Relaxed surfaces of CaGa2B2O7 (R32)

Miller indices refer to the conventional cell with roughly a = 4.9 Å, c = 24.4 Å. A slab's termination, or an adsorbate's site, needn't be the most stable one. Unless it was free, the lattice is the bulk crystal's, which may come from another functional.

A (10-14) slab (6 B, 3 Ca, 6 Ga and 21 O atoms), relaxed in r2SCAN with the first 12 atoms held:
36
Lattice="4.8501 0 0 0 9.8425 0 0 0 24.3861" pbc="T T F"
O 3.182 7.146 10.964
Ga 0 6.354 11.201
O 3.038 1.346 11.471
O 1.055 7.75 11.837
B 2.425 7.757 11.934
Ca 0 0 12.193
O 0 4.921 12.193
O 1.055 2.092 12.549
B 2.425 2.086 12.452
O 3.038 8.496 12.915
Ga 0 3.488 13.185
O 3.182 2.696 13.422
O 0.469 4.657 7.473
O 3.296 5.66 8.336
B 4.632 5.36 8.404
Ga 1.947 4.413 8.515
O 0.327 8.413 8.489
Ca 2.451 7.747 8.76
O 3.367 9.807 8.993
O 2.574 2.913 9.103
B 4.741 9.531 9.074
O 0.602 5.74 9.5
Ga 2.336 1.281 9.746
O 0.664 0.501 9.916
O 0.664 9.341 14.47
Ga 2.336 8.562 14.64
O 0.602 4.102 14.886
B 4.741 0.312 15.312
O 2.574 6.93 15.283
O 3.367 0.035 15.393
Ca 2.451 2.095 15.626
O 0.327 1.429 15.897
Ga 1.947 5.43 15.871
B 4.632 4.483 15.982
O 3.296 4.183 16.05
O 0.469 5.186 16.913

A (0001) slab (8 B, 4 Ca, 8 Ga and 28 O atoms), relaxed in r2SCAN with the first 22 atoms held:
48
Lattice="4.8501 0 0 0 8.4007 0 0 0 31.2077" pbc="T T F"
Ga 2.425 1.4 13.3
Ga 0 5.6 13.3
B 0 0 14.036
B 2.425 4.2 14.036
O 3.48 0.083 14.086
O 0.757 1.145 14.086
O 3.038 2.973 14.086
O 1.055 4.284 14.086
O 3.182 5.345 14.086
O 0.613 7.173 14.086
Ca 0 2.8 15.604
Ca 2.425 7.001 15.604
O 3.182 0.256 17.122
O 1.055 1.317 17.122
O 3.038 2.628 17.122
O 0.757 4.456 17.122
O 3.48 5.517 17.122
O 0.613 6.828 17.122
B 2.425 1.4 17.172
B 0 5.6 17.172
Ga 0 0 17.908
Ga 2.425 4.2 17.908
Ca 0.125 0.279 8.456
O 2.645 0.528 8.695
O 0.576 4.418 8.921
O 3.712 6.878 9.031
B 2.583 7.601 9.186
O 3.349 3.324 9.276
B 4.705 3.322 9.253
O 0.535 2.131 9.52
O 1.371 7.2 9.617
Ga 0.141 5.839 9.922
Ga 2.336 2.013 9.96
O 2.584 1.269 11.546
O 4.608 5.442 11.582
O 2.183 4.359 19.626
O 0.158 0.131 19.662
Ga 4.761 7.788 21.248
Ga 2.566 3.962 21.286
O 3.797 2.601 21.59
O 2.96 7.669 21.688
O 0.924 6.476 21.931
B 0.157 2.2 22.021
B 2.28 6.479 21.955
O 1.287 2.923 22.177
O 3.001 5.383 22.287
O 0.22 0.872 22.513
Ca 2.55 1.122 22.752
